Relaxed structures from a DFT study of an adlayer of NO on Co/Si-terminated CoSi2(110)

They can include metastable forms and reference structures, such as a clean host or a free molecule. Learned potentials proposed many of the starting structures, and made any amorphous part.

A slab (Co30N14O14Si60), relaxed in rev-vdW-DF2 with the first 54 atoms held:
118
Lattice="11.3475 0 0 -3.7825 10.6985 0 0 0 25" pbc="T T F"
Co 0 0 6
Si 6.935 0.446 6
Si 9.456 1.337 6
Co 5.043 1.783 6
Si 0.63 2.229 6
Si 3.152 3.12 6
Co -1.261 3.566 6
Si 5.674 4.012 6
Si 8.195 4.904 6
Co 3.783 5.349 6
Si -0.63 5.795 6
Si 1.891 6.687 6
Co -2.522 7.132 6
Si 4.413 7.578 6
Si 6.935 8.47 6
Co 2.522 8.915 6
Si -1.891 9.361 6
Si 0.63 10.253 6
Si 1.261 0.446 7.891
Co 8.195 0.892 7.891
Si 3.783 1.337 7.891
Si 6.304 2.229 7.891
Co 1.891 2.675 7.891
Si 8.826 3.12 7.891
Si 0 4.012 7.891
Co 6.935 4.458 7.891
Si 2.522 4.904 7.891
Si 5.043 5.795 7.891
Co 0.63 6.241 7.891
Si 7.565 6.687 7.891
Si -1.261 7.578 7.891
Co 5.674 8.024 7.891
Si 1.261 8.47 7.891
Si 3.782 9.361 7.891
Co -0.63 9.807 7.891
Si 6.304 10.253 7.891
Co 0 0 9.783
Si 6.935 0.446 9.783
Si 9.456 1.337 9.783
Co 5.043 1.783 9.783
Si 0.63 2.229 9.783
Si 3.152 3.12 9.783
Co -1.261 3.566 9.783
Si 5.674 4.012 9.783
Si 8.195 4.904 9.783
Co 3.783 5.349 9.783
Si -0.63 5.795 9.783
Si 1.891 6.687 9.783
Co -2.522 7.132 9.783
Si 4.413 7.578 9.783
Si 6.935 8.47 9.783
Co 2.522 8.915 9.783
Si -1.891 9.361 9.783
Si 0.63 10.253 9.783
Si 0.079 4.1 11.512
Si 1.248 0.387 11.62
Co 8.189 0.827 11.642
Si 8.759 3.095 11.608
Si 5.029 5.734 11.631
Co 0.669 6.33 11.647
Si 3.801 1.386 11.66
Si 6.316 2.233 11.682
Co 6.957 4.48 11.712
Si 2.529 4.892 11.669
Si 7.615 6.688 11.662
Si -1.254 7.59 11.668
Co 5.682 7.961 11.672
Si 1.324 8.564 11.727
Si 3.804 9.309 11.668
Si 6.295 10.195 11.652
Co 1.829 2.642 11.782
Co -0.605 9.831 11.751
N 9.519 3.009 13.37
Si -2.033 9.358 13.445
Si 6.891 0.448 13.451
Si 9.389 1.19 13.509
Si 3.174 3.035 13.535
Si 5.58 4.075 13.462
Si -0.552 5.971 13.528
Si 1.951 6.726 13.451
Si 4.495 7.326 13.463
Si 6.94 8.286 13.508
Si 0.873 1.74 13.657
Si 7.967 5.058 13.672
Si 0.351 10.489 13.669
Co 5.127 1.822 13.784
Co -0.109 3.738 13.753
Co 3.629 5.237 13.754
Co -2.439 7.125 13.824
Co 2.775 8.855 13.834
Co 7.324 10.526 13.843
O 8.63 3.625 14.339
N 8.117 0.881 14.747
N 5.808 7.51 14.705
N -1.136 10.322 14.736
N 6.532 4.945 14.76
N 0.685 6.542 14.758
N 1.187 9.276 14.794
N 2.177 2.156 14.851
N 3.667 8.988 15.271
N 5.274 2.027 15.435
N 0.055 3.942 15.399
N 3.493 5.218 15.425
N -2.391 7.211 15.49
N 7.137 10.419 15.502
O 5.854 7.278 15.946
O 8.048 1.086 15.988
O 6.353 5.181 15.982
O 0.697 6.749 15.992
O 0.987 9.113 15.983
O -1.225 10.357 15.976
O 2.312 1.995 16.077
O 3.99 9.182 16.362
O 0.125 4.199 16.526
O 3.166 5.151 16.534
O 5.444 2.234 16.557
O -2.319 7.247 16.641
O 6.801 10.396 16.608

A slab (Co30N14O14Si60), relaxed in rev-vdW-DF2 with the first 54 atoms held:
118
Lattice="11.3475 0 0 -3.7825 10.6985 0 0 0 25" pbc="T T F"
Co 0 0 6
Si 6.935 0.446 6
Si 9.456 1.337 6
Co 5.043 1.783 6
Si 0.63 2.229 6
Si 3.152 3.12 6
Co -1.261 3.566 6
Si 5.674 4.012 6
Si 8.195 4.904 6
Co 3.783 5.349 6
Si -0.63 5.795 6
Si 1.891 6.687 6
Co -2.522 7.132 6
Si 4.413 7.578 6
Si 6.935 8.47 6
Co 2.522 8.915 6
Si -1.891 9.361 6
Si 0.63 10.253 6
Si 1.261 0.446 7.891
Co 8.195 0.892 7.891
Si 3.783 1.337 7.891
Si 6.304 2.229 7.891
Co 1.891 2.675 7.891
Si 8.826 3.12 7.891
Si 0 4.012 7.891
Co 6.935 4.458 7.891
Si 2.522 4.904 7.891
Si 5.043 5.795 7.891
Co 0.63 6.241 7.891
Si 7.565 6.687 7.891
Si -1.261 7.578 7.891
Co 5.674 8.024 7.891
Si 1.261 8.47 7.891
Si 3.782 9.361 7.891
Co -0.63 9.807 7.891
Si 6.304 10.253 7.891
Co 0 0 9.783
Si 6.935 0.446 9.783
Si 9.456 1.337 9.783
Co 5.043 1.783 9.783
Si 0.63 2.229 9.783
Si 3.152 3.12 9.783
Co -1.261 3.566 9.783
Si 5.674 4.012 9.783
Si 8.195 4.904 9.783
Co 3.783 5.349 9.783
Si -0.63 5.795 9.783
Si 1.891 6.687 9.783
Co -2.522 7.132 9.783
Si 4.413 7.578 9.783
Si 6.935 8.47 9.783
Co 2.522 8.915 9.783
Si -1.891 9.361 9.783
Si 0.63 10.253 9.783
Co 5.648 8.002 11.646
Co -0.604 9.829 11.646
Si 1.246 0.394 11.654
Co 8.205 0.876 11.704
Si 3.81 1.366 11.666
Si 6.325 2.248 11.655
Co 1.863 2.636 11.73
Si 8.834 3.143 11.664
Si -0.009 3.989 11.665
Co 6.962 4.497 11.73
Si 2.5 4.884 11.655
Si 5.015 5.766 11.666
Co 0.62 6.255 11.703
Si 7.58 6.738 11.655
Si -1.272 7.625 11.667
Si 1.285 8.463 11.673
Si 3.757 9.368 11.675
Si 6.315 10.204 11.667
Si 9.596 1.319 13.386
Si -0.765 5.813 13.389
Si 4.343 7.458 13.416
Si 0.701 10.373 13.415
Si 3.228 3.064 13.466
Si 5.599 4.069 13.467
Si 6.9 8.377 13.49
Si -1.855 9.454 13.49
Si 7.095 0.687 13.641
Si 0.857 1.965 13.642
Si 7.971 5.168 13.642
Si 1.736 6.457 13.636
Co 10.081 3.568 13.685
Co 2.518 8.909 13.722
Co 5.207 1.849 13.762
Co 3.62 5.284 13.761
Co -2.469 7.241 13.791
Co 7.515 10.59 13.79
N 2.349 2.046 14.708
N 6.477 5.087 14.709
N 5.646 7.734 14.679
N -0.601 10.098 14.678
N 8.393 1.425 14.775
N 0.443 5.711 14.776
N -0.063 3.034 14.912
N 8.885 4.099 14.918
N 1.63 7.914 14.913
N 3.404 9.923 14.904
N 5.268 1.887 15.443
N 3.554 5.245 15.441
N -2.369 7.366 15.452
N 7.416 10.462 15.451
O 2.484 1.849 15.935
O 6.344 5.284 15.935
O 5.671 7.507 15.912
O -0.625 10.326 15.911
O 8.547 1.365 16.006
O 0.289 5.769 16.006
O 0.042 3.091 16.108
O 8.779 4.039 16.113
O 1.322 7.931 16.072
O 3.708 9.903 16.065
O 5.578 1.978 16.553
O 3.247 5.152 16.552
O -2.28 7.485 16.597
O 7.33 10.339 16.596

A slab (Co30N14O14Si60), relaxed in rev-vdW-DF2 with the first 54 atoms held:
118
Lattice="11.3475 0 0 -3.7825 10.6985 0 0 0 25" pbc="T T F"
Co 0 0 6
Si 6.935 0.446 6
Si 9.456 1.337 6
Co 5.043 1.783 6
Si 0.63 2.229 6
Si 3.152 3.12 6
Co -1.261 3.566 6
Si 5.674 4.012 6
Si 8.195 4.904 6
Co 3.783 5.349 6
Si -0.63 5.795 6
Si 1.891 6.687 6
Co -2.522 7.132 6
Si 4.413 7.578 6
Si 6.935 8.47 6
Co 2.522 8.915 6
Si -1.891 9.361 6
Si 0.63 10.253 6
Si 1.261 0.446 7.891
Co 8.195 0.892 7.891
Si 3.783 1.337 7.891
Si 6.304 2.229 7.891
Co 1.891 2.675 7.891
Si 8.826 3.12 7.891
Si 0 4.012 7.891
Co 6.935 4.458 7.891
Si 2.522 4.904 7.891
Si 5.043 5.795 7.891
Co 0.63 6.241 7.891
Si 7.565 6.687 7.891
Si -1.261 7.578 7.891
Co 5.674 8.024 7.891
Si 1.261 8.47 7.891
Si 3.782 9.361 7.891
Co -0.63 9.807 7.891
Si 6.304 10.253 7.891
Co 0 0 9.783
Si 6.935 0.446 9.783
Si 9.456 1.337 9.783
Co 5.043 1.783 9.783
Si 0.63 2.229 9.783
Si 3.152 3.12 9.783
Co -1.261 3.566 9.783
Si 5.674 4.012 9.783
Si 8.195 4.904 9.783
Co 3.783 5.349 9.783
Si -0.63 5.795 9.783
Si 1.891 6.687 9.783
Co -2.522 7.132 9.783
Si 4.413 7.578 9.783
Si 6.935 8.47 9.783
Co 2.522 8.915 9.783
Si -1.891 9.361 9.783
Si 0.63 10.253 9.783
Co 8.205 0.907 11.607
Si 6.328 2.27 11.637
Si 7.571 6.759 11.643
Si 1.255 0.385 11.65
Si 3.806 1.368 11.664
Si 8.797 3.136 11.653
Si -0.062 3.945 11.729
Co 6.931 4.519 11.677
Si 2.505 4.876 11.654
Si 4.988 5.794 11.677
Co 0.613 6.227 11.725
Si -1.263 7.613 11.676
Co 5.642 8.024 11.662
Si 1.318 8.441 11.718
Si 3.767 9.363 11.695
Co -0.573 9.815 11.666
Si 6.313 10.236 11.676
Co 1.839 2.639 11.752
Si 6.942 0.476 13.401
Si -0.804 5.737 13.408
Si 9.482 1.244 13.454
Si 3.255 3.084 13.46
Si 5.626 4.11 13.461
Si 8.035 5.169 13.514
Si 4.368 7.486 13.469
Si 6.926 8.39 13.49
Si -1.844 9.464 13.503
Si 0.713 10.361 13.457
Si 0.95 1.923 13.687
Co 5.212 1.88 13.69
Si 1.711 6.375 13.656
Co 9.767 3.555 13.794
Co 3.658 5.305 13.782
Co -2.444 7.256 13.777
Co 7.519 10.607 13.799
Co 2.61 9.007 13.893
N 8.182 0.776 14.621
N 2.417 2.076 14.737
N 6.666 4.952 14.702
N 5.732 7.686 14.689
N -0.605 10.136 14.698
N -0.075 2.998 14.794
N 0.428 5.592 14.753
N 1.495 7.877 14.83
N 8.799 3.544 15.19
N 5.38 1.898 15.364
N -2.344 7.378 15.438
N 3.637 5.249 15.458
N 3.494 9.28 15.547
N 7.446 10.527 15.462
O 8.232 0.165 15.777
O 6.511 5.24 15.917
O 5.827 7.37 15.901
O -0.621 10.353 15.934
O 2.603 1.872 15.96
O 0.06 3.059 16.002
O 0.297 5.627 15.988
O 1.101 7.868 15.972
O 8.522 3.444 16.312
O 5.773 1.962 16.451
O 3.424 5.135 16.588
O -2.229 7.549 16.576
O 3.477 8.736 16.573
O 7.381 10.515 16.615

A slab (Co30N15O15Si60), relaxed in rev-vdW-DF2 with the first 54 atoms held:
120
Lattice="11.3475 0 0 -3.7825 10.6985 0 0 0 25" pbc="T T F"
Co 0 0 6
Si 6.935 0.446 6
Si 9.456 1.337 6
Co 5.043 1.783 6
Si 0.63 2.229 6
Si 3.152 3.12 6
Co -1.261 3.566 6
Si 5.674 4.012 6
Si 8.195 4.904 6
Co 3.783 5.349 6
Si -0.63 5.795 6
Si 1.891 6.687 6
Co -2.522 7.132 6
Si 4.413 7.578 6
Si 6.935 8.47 6
Co 2.522 8.915 6
Si -1.891 9.361 6
Si 0.63 10.253 6
Si 1.261 0.446 7.891
Co 8.195 0.892 7.891
Si 3.783 1.337 7.891
Si 6.304 2.229 7.891
Co 1.891 2.675 7.891
Si 8.826 3.12 7.891
Si 0 4.012 7.891
Co 6.935 4.458 7.891
Si 2.522 4.904 7.891
Si 5.043 5.795 7.891
Co 0.63 6.241 7.891
Si 7.565 6.687 7.891
Si -1.261 7.578 7.891
Co 5.674 8.024 7.891
Si 1.261 8.47 7.891
Si 3.782 9.361 7.891
Co -0.63 9.807 7.891
Si 6.304 10.253 7.891
Co 0 0 9.783
Si 6.935 0.446 9.783
Si 9.456 1.337 9.783
Co 5.043 1.783 9.783
Si 0.63 2.229 9.783
Si 3.152 3.12 9.783
Co -1.261 3.566 9.783
Si 5.674 4.012 9.783
Si 8.195 4.904 9.783
Co 3.783 5.349 9.783
Si -0.63 5.795 9.783
Si 1.891 6.687 9.783
Co -2.522 7.132 9.783
Si 4.413 7.578 9.783
Si 6.935 8.47 9.783
Co 2.522 8.915 9.783
Si -1.891 9.361 9.783
Si 0.63 10.253 9.783
Si 3.809 1.378 11.642
Si 0.017 4.002 11.65
Si 2.516 4.882 11.641
Si 5.027 5.741 11.649
Co 0.62 6.259 11.602
Si 7.576 6.727 11.646
Si -1.244 7.609 11.646
Si 1.24 0.404 11.655
Si 6.3 2.26 11.652
Co 1.884 2.648 11.654
Si 8.881 3.156 11.705
Co 6.99 4.479 11.712
Si 1.273 8.484 11.704
Co -0.614 9.837 11.66
Si 6.28 10.219 11.666
Co 8.175 0.894 11.768
Co 5.605 7.995 11.757
Si 3.711 9.352 11.776
Si 9.635 1.346 13.417
Si 3.163 3.043 13.442
Si -0.65 5.764 13.386
Si 1.88 6.533 13.435
Si 7.057 8.421 13.434
Si 0.724 2.058 13.477
Si 5.644 4.079 13.461
Si -1.869 9.435 13.481
Si 0.585 10.48 13.458
Si 8.085 5.094 13.572
Si 7.101 0.89 13.736
Co 3.694 5.241 13.74
Co -2.355 7.189 13.735
Si 4.69 7.285 13.689
Co 7.533 10.597 13.745
Co 5.128 1.918 13.787
Co -1.038 3.536 13.755
Co 2.157 8.807 13.913
N 0.624 5.966 14.618
N 2.078 2.281 14.688
N 6.602 5.061 14.707
N -0.767 10.264 14.688
N 8.487 1.382 14.825
N 8.768 3.865 14.827
N 6.121 7.609 14.773
N 3.558 8.004 14.93
N 2.872 10.282 14.941
N 0.941 8.44 15.187
N -0.113 3.58 15.37
N 3.606 5.061 15.398
N -2.176 7.222 15.398
N 7.435 10.497 15.413
N 5.087 1.961 15.464
O 0.738 5.316 15.729
O 2.234 1.98 15.899
O 6.575 5.129 15.942
O -0.875 10.588 15.895
O 8.605 3.816 16.024
O 6.282 7.507 16.005
O 8.626 1.411 16.064
O 3.63 7.951 16.14
O 2.952 10.336 16.151
O 0.98 8.459 16.35
O -0.231 3.013 16.378
O 3.575 4.912 16.542
O -1.844 7.223 16.507
O 7.302 10.295 16.542
O 5.298 2.003 16.598

A slab (Co30N15O15Si60), relaxed in rev-vdW-DF2 with the first 54 atoms held:
120
Lattice="11.3475 0 0 -3.7825 10.6985 0 0 0 25" pbc="T T F"
Co 0 0 6
Si 6.935 0.446 6
Si 9.456 1.337 6
Co 5.043 1.783 6
Si 0.63 2.229 6
Si 3.152 3.12 6
Co -1.261 3.566 6
Si 5.674 4.012 6
Si 8.195 4.904 6
Co 3.783 5.349 6
Si -0.63 5.795 6
Si 1.891 6.687 6
Co -2.522 7.132 6
Si 4.413 7.578 6
Si 6.935 8.47 6
Co 2.522 8.915 6
Si -1.891 9.361 6
Si 0.63 10.253 6
Si 1.261 0.446 7.891
Co 8.195 0.892 7.891
Si 3.783 1.337 7.891
Si 6.304 2.229 7.891
Co 1.891 2.675 7.891
Si 8.826 3.12 7.891
Si 0 4.012 7.891
Co 6.935 4.458 7.891
Si 2.522 4.904 7.891
Si 5.043 5.795 7.891
Co 0.63 6.241 7.891
Si 7.565 6.687 7.891
Si -1.261 7.578 7.891
Co 5.674 8.024 7.891
Si 1.261 8.47 7.891
Si 3.782 9.361 7.891
Co -0.63 9.807 7.891
Si 6.304 10.253 7.891
Co 0 0 9.783
Si 6.935 0.446 9.783
Si 9.456 1.337 9.783
Co 5.043 1.783 9.783
Si 0.63 2.229 9.783
Si 3.152 3.12 9.783
Co -1.261 3.566 9.783
Si 5.674 4.012 9.783
Si 8.195 4.904 9.783
Co 3.783 5.349 9.783
Si -0.63 5.795 9.783
Si 1.891 6.687 9.783
Co -2.522 7.132 9.783
Si 4.413 7.578 9.783
Si 6.935 8.47 9.783
Co 2.522 8.915 9.783
Si -1.891 9.361 9.783
Si 0.63 10.253 9.783
Si 1.223 0.438 11.644
Si 0.005 3.996 11.628
Si 2.409 4.846 11.645
Co 0.625 6.254 11.633
Si -1.148 7.651 11.63
Co -0.65 9.841 11.648
Co 8.223 0.864 11.718
Si 3.841 1.332 11.681
Si 6.316 2.165 11.692
Co 1.908 2.634 11.71
Si 8.891 3.167 11.722
Si 4.731 5.643 11.718
Si 7.849 7.006 11.714
Co 5.625 8.06 11.732
Si 1.264 8.493 11.663
Si 3.731 9.365 11.71
Si 6.317 10.259 11.693
Co 6.992 4.351 11.769
N 6.347 6.207 12.218
Si -0.699 5.917 13.423
Si 9.52 1.511 13.457
Si 3.243 3.005 13.484
Si 5.599 3.812 13.528
Si 1.855 6.571 13.486
Si 4.241 7.612 13.533
Si -1.972 9.508 13.462
Si 0.585 10.269 13.476
Si 7.098 0.464 13.636
Si 0.838 2.053 13.588
Si 6.861 8.602 13.581
Co -0.945 3.631 13.726
Co 3.685 5.242 13.737
O 6.369 6.102 13.667
Co 11.239 0.051 13.828
Co 5.144 1.639 13.792
Co -2.479 7.302 13.773
Co 2.302 8.794 13.777
Si 7.854 5.106 13.903
N 8.194 1.59 14.725
N 2.304 2.054 14.719
N 0.566 6.197 14.72
N -0.773 10.047 14.708
N 5.52 8.137 14.811
N 9.194 4.335 14.938
N 4.219 9.946 14.919
N 0.216 3.36 15.005
N 6.616 4.247 15.041
N 3.723 5.211 15.41
N -2.371 7.397 15.438
N 1.825 8.672 15.382
N 11.157 0.064 15.494
N 5.202 1.463 15.461
O 2.404 1.875 15.949
O -0.87 10.249 15.941
O 8.228 1.73 15.959
O 0.53 6.129 15.973
O 5.598 7.918 16.026
O 6.626 3.704 16.146
O 4.202 10.046 16.105
O 0.443 3.491 16.16
O 9.204 4.354 16.151
O 1.433 8.473 16.452
O 10.967 0.083 16.634
O 5.295 1.127 16.563
O 3.735 5.1 16.562
O -2.287 7.511 16.585

A slab (Co30N16O16Si60), relaxed in rev-vdW-DF2 with the first 54 atoms held:
122
Lattice="11.3475 0 0 -3.7825 10.6985 0 0 0 25" pbc="T T F"
Co 0 0 6
Si 6.935 0.446 6
Si 9.456 1.337 6
Co 5.043 1.783 6
Si 0.63 2.229 6
Si 3.152 3.12 6
Co -1.261 3.566 6
Si 5.674 4.012 6
Si 8.195 4.904 6
Co 3.783 5.349 6
Si -0.63 5.795 6
Si 1.891 6.687 6
Co -2.522 7.132 6
Si 4.413 7.578 6
Si 6.935 8.47 6
Co 2.522 8.915 6
Si -1.891 9.361 6
Si 0.63 10.253 6
Si 1.261 0.446 7.891
Co 8.195 0.892 7.891
Si 3.783 1.337 7.891
Si 6.304 2.229 7.891
Co 1.891 2.675 7.891
Si 8.826 3.12 7.891
Si 0 4.012 7.891
Co 6.935 4.458 7.891
Si 2.522 4.904 7.891
Si 5.043 5.795 7.891
Co 0.63 6.241 7.891
Si 7.565 6.687 7.891
Si -1.261 7.578 7.891
Co 5.674 8.024 7.891
Si 1.261 8.47 7.891
Si 3.782 9.361 7.891
Co -0.63 9.807 7.891
Si 6.304 10.253 7.891
Co 0 0 9.783
Si 6.935 0.446 9.783
Si 9.456 1.337 9.783
Co 5.043 1.783 9.783
Si 0.63 2.229 9.783
Si 3.152 3.12 9.783
Co -1.261 3.566 9.783
Si 5.674 4.012 9.783
Si 8.195 4.904 9.783
Co 3.783 5.349 9.783
Si -0.63 5.795 9.783
Si 1.891 6.687 9.783
Co -2.522 7.132 9.783
Si 4.413 7.578 9.783
Si 6.935 8.47 9.783
Co 2.522 8.915 9.783
Si -1.891 9.361 9.783
Si 0.63 10.253 9.783
Si 8.839 3.095 11.517
Si 6.386 2.237 11.637
Si 2.373 4.844 11.637
Si 1.241 8.561 11.599
Si 6.162 10.173 11.575
Si 0.942 0.04 11.739
Si 4.014 1.567 11.699
Co 1.767 2.74 11.675
Co 7.063 4.33 11.683
Si 4.506 5.901 11.729
Si 7.818 6.724 11.71
Si -1.198 7.57 11.67
Si 3.747 9.424 11.732
Co 8.285 0.948 11.785
Si -0.058 4.061 11.819
Co 0.698 6.346 11.827
Co 5.618 7.985 11.771
Co -0.674 9.779 11.83
N 6.213 5.992 12.192
N 2.419 0.932 12.251
Si 0.575 1.982 13.544
Si 8.554 4.695 13.511
Si 6.96 8.388 13.547
Si 0.829 10.267 13.511
Si 6.969 0.719 13.569
Si 9.392 1.857 13.649
Si 3.024 3.162 13.615
O 6.195 5.806 13.625
Si 4.281 7.628 13.568
O 2.304 1.19 13.687
Co 5.007 1.913 13.74
Co 3.369 5.507 13.743
Si -0.52 5.93 13.666
Si 1.745 7.232 13.665
Co 7.125 10.666 13.668
Co 8.823 7.052 13.757
Si -1.576 9.075 13.804
Si 5.945 4.039 13.866
Co 2.769 9.247 13.945
Co -0.867 3.807 14.281
N 7.975 1.594 14.813
N -2.845 10.014 14.806
N 7.441 4.101 14.867
N 0.335 7.065 14.875
N -0.192 9.542 14.859
N 4.593 4.667 14.992
N 9.841 0.081 15.06
N 0.81 2.762 15.069
O 2.117 3.314 15.082
N 2.394 5.896 15.15
N 4.957 7.815 15.197
O 6.248 8.116 15.166
N 4.802 1.779 15.395
N 8.64 6.889 15.412
N 2.849 9.419 15.617
N -1.114 3.996 15.94
O -2.802 10.047 16.02
O 7.87 1.744 16.051
O 7.651 3.916 16.086
O 0.266 7.215 16.104
O -0.037 9.51 16.098
O 9.798 0.137 16.227
O 4.513 4.567 16.197
O 2.361 6.015 16.316
O 4.494 1.716 16.507
O 8.487 6.803 16.554
O 3.015 9.681 16.728
O -0.897 4.125 17.062

A slab (Co30N16O16Si60), relaxed in rev-vdW-DF2 with the first 54 atoms held:
122
Lattice="11.3475 0 0 -3.7825 10.6985 0 0 0 25" pbc="T T F"
Co 0 0 6
Si 6.935 0.446 6
Si 9.456 1.337 6
Co 5.043 1.783 6
Si 0.63 2.229 6
Si 3.152 3.12 6
Co -1.261 3.566 6
Si 5.674 4.012 6
Si 8.195 4.904 6
Co 3.783 5.349 6
Si -0.63 5.795 6
Si 1.891 6.687 6
Co -2.522 7.132 6
Si 4.413 7.578 6
Si 6.935 8.47 6
Co 2.522 8.915 6
Si -1.891 9.361 6
Si 0.63 10.253 6
Si 1.261 0.446 7.891
Co 8.195 0.892 7.891
Si 3.783 1.337 7.891
Si 6.304 2.229 7.891
Co 1.891 2.675 7.891
Si 8.826 3.12 7.891
Si 0 4.012 7.891
Co 6.935 4.458 7.891
Si 2.522 4.904 7.891
Si 5.043 5.795 7.891
Co 0.63 6.241 7.891
Si 7.565 6.687 7.891
Si -1.261 7.578 7.891
Co 5.674 8.024 7.891
Si 1.261 8.47 7.891
Si 3.782 9.361 7.891
Co -0.63 9.807 7.891
Si 6.304 10.253 7.891
Co 0 0 9.783
Si 6.935 0.446 9.783
Si 9.456 1.337 9.783
Co 5.043 1.783 9.783
Si 0.63 2.229 9.783
Si 3.152 3.12 9.783
Co -1.261 3.566 9.783
Si 5.674 4.012 9.783
Si 8.195 4.904 9.783
Co 3.783 5.349 9.783
Si -0.63 5.795 9.783
Si 1.891 6.687 9.783
Co -2.522 7.132 9.783
Si 4.413 7.578 9.783
Si 6.935 8.47 9.783
Co 2.522 8.915 9.783
Si -1.891 9.361 9.783
Si 0.63 10.253 9.783
Si 8.821 3.121 11.522
Si 1.257 8.471 11.523
Si 2.366 4.791 11.596
Si 6.149 10.139 11.595
Si 0.698 0.538 11.727
Si 4.016 1.426 11.723
Si 6.365 2.258 11.659
Co 7.053 4.368 11.705
Si 4.485 5.882 11.727
Si 7.8 6.776 11.722
Si -1.2 7.609 11.659
Co -0.512 9.719 11.706
Co 8.28 0.961 11.802
Co 1.779 2.637 11.796
Si -0.058 4.086 11.785
Co 0.714 6.311 11.8
Co 5.563 7.986 11.795
Si 3.725 9.435 11.784
N 2.403 0.681 12.2
N 6.189 6.031 12.2
Si 8.497 4.822 13.525
Si 0.93 10.171 13.526
O 2.357 0.502 13.641
Si 6.998 0.714 13.613
Si 0.462 2.158 13.599
Si 3.115 3.141 13.567
O 6.145 5.85 13.641
Si -0.566 6.063 13.613
Si 4.246 7.509 13.595
Si 6.899 8.49 13.566
Co 10.809 0.084 13.712
Co 5.02 1.888 13.744
Si 9.335 1.936 13.658
Co 3.25 5.433 13.712
Co -2.543 7.239 13.744
Si 1.771 7.282 13.656
Si 5.922 4.064 13.894
Si -1.643 9.415 13.895
Co -0.894 3.904 14.108
Co 2.887 9.252 14.104
N 7.937 1.712 14.831
N 0.372 7.063 14.83
N 7.413 4.219 14.91
N -0.154 9.569 14.911
N 4.553 4.72 15.008
N -3.016 10.07 15.007
N 9.698 0.154 15.092
N 2.141 5.51 15.091
N 1.073 2.535 15.206
O 2.358 2.9 15.166
N 4.858 7.879 15.204
O 6.143 8.242 15.166
N 4.868 1.709 15.399
N 8.654 7.06 15.399
N -0.894 4.067 15.787
N 2.892 9.414 15.782
O 7.831 1.857 16.072
O 7.632 4.024 16.123
O 0.268 7.207 16.071
O 0.065 9.373 16.124
O 4.465 4.62 16.21
O -3.103 9.972 16.209
O 9.667 0.202 16.259
O 2.108 5.56 16.259
O 4.637 1.577 16.523
O 8.424 6.928 16.524
O -0.747 4.312 16.902
O 3.04 9.663 16.897

A slab (Co30N16O16Si60), relaxed in rev-vdW-DF2 with the first 54 atoms held:
122
Lattice="11.3475 0 0 -3.7825 10.6985 0 0 0 25" pbc="T T F"
Co 0 0 6
Si 6.935 0.446 6
Si 9.456 1.337 6
Co 5.043 1.783 6
Si 0.63 2.229 6
Si 3.152 3.12 6
Co -1.261 3.566 6
Si 5.674 4.012 6
Si 8.195 4.904 6
Co 3.783 5.349 6
Si -0.63 5.795 6
Si 1.891 6.687 6
Co -2.522 7.132 6
Si 4.413 7.578 6
Si 6.935 8.47 6
Co 2.522 8.915 6
Si -1.891 9.361 6
Si 0.63 10.253 6
Si 1.261 0.446 7.891
Co 8.195 0.892 7.891
Si 3.783 1.337 7.891
Si 6.304 2.229 7.891
Co 1.891 2.675 7.891
Si 8.826 3.12 7.891
Si 0 4.012 7.891
Co 6.935 4.458 7.891
Si 2.522 4.904 7.891
Si 5.043 5.795 7.891
Co 0.63 6.241 7.891
Si 7.565 6.687 7.891
Si -1.261 7.578 7.891
Co 5.674 8.024 7.891
Si 1.261 8.47 7.891
Si 3.782 9.361 7.891
Co -0.63 9.807 7.891
Si 6.304 10.253 7.891
Co 0 0 9.783
Si 6.935 0.446 9.783
Si 9.456 1.337 9.783
Co 5.043 1.783 9.783
Si 0.63 2.229 9.783
Si 3.152 3.12 9.783
Co -1.261 3.566 9.783
Si 5.674 4.012 9.783
Si 8.195 4.904 9.783
Co 3.783 5.349 9.783
Si -0.63 5.795 9.783
Si 1.891 6.687 9.783
Co -2.522 7.132 9.783
Si 4.413 7.578 9.783
Si 6.935 8.47 9.783
Co 2.522 8.915 9.783
Si -1.891 9.361 9.783
Si 0.63 10.253 9.783
N 2.417 0.726 11.59
Si 8.812 3.091 11.585
Si -0.021 4.075 11.636
Si -1.101 7.637 11.617
Co 8.177 0.878 11.656
Si 3.973 1.382 11.723
Si 6.334 2.181 11.658
Co 6.944 4.324 11.73
Si 2.47 4.858 11.696
Si 4.899 5.672 11.707
Si 1.369 8.468 11.695
Si 3.789 9.357 11.667
Co -0.495 9.732 11.685
Si 6.187 10.263 11.7
Si 0.767 0.615 11.789
Co 1.849 2.695 11.775
Co 0.663 6.253 11.76
Si 7.917 7.263 11.762
Co 5.701 8.044 11.784
N 6.651 6.146 12.274
Co 9.91 3.724 13.419
Si 6.914 0.504 13.477
Si 5.48 3.749 13.475
Si 2.041 6.783 13.468
Si 4.414 7.486 13.494
Si 0.777 10.075 13.534
Si 9.306 1.579 13.565
Si 0.385 2.459 13.556
Si 3.105 3.007 13.613
Si 6.981 8.786 13.584
Co 4.933 1.611 13.745
Co 3.757 5.288 13.694
O 6.764 6.062 13.745
Si -0.529 6.361 13.732
Co -2.33 7.715 13.728
Co 11.081 0.293 13.8
Co 2.78 9.009 13.79
Si 7.812 4.685 13.958
O 1.744 0.421 14.147
N 7.949 1.283 14.747
Si -1.815 9.633 14.694
O -0.889 5.019 14.814
N 0.83 6.901 14.788
N 6.569 3.89 14.939
N 9.182 4.456 15.029
N 5.036 7.754 15.127
O 6.207 8.342 15.145
N -0.068 9.503 15.074
N 1.111 2.915 15.181
O 2.502 2.918 15.206
N 8.781 7.193 15.302
N 4.871 1.506 15.432
N 3.778 5.285 15.367
N 2.898 9.209 15.481
N 10.834 0.062 15.632
O 7.71 1.527 15.957
O 0.911 7.107 16.034
O 6.519 3.312 16.058
O 0.465 9.217 16.183
N -2.774 9.908 16.248
N 0.6 2.941 16.417
O 8.646 6.942 16.429
O 10.055 0.064 16.506
O 4.525 1.258 16.506
O -0.614 2.777 16.466
O 3.752 5.235 16.516
O 3.207 9.582 16.526
O -2.874 9.525 17.372
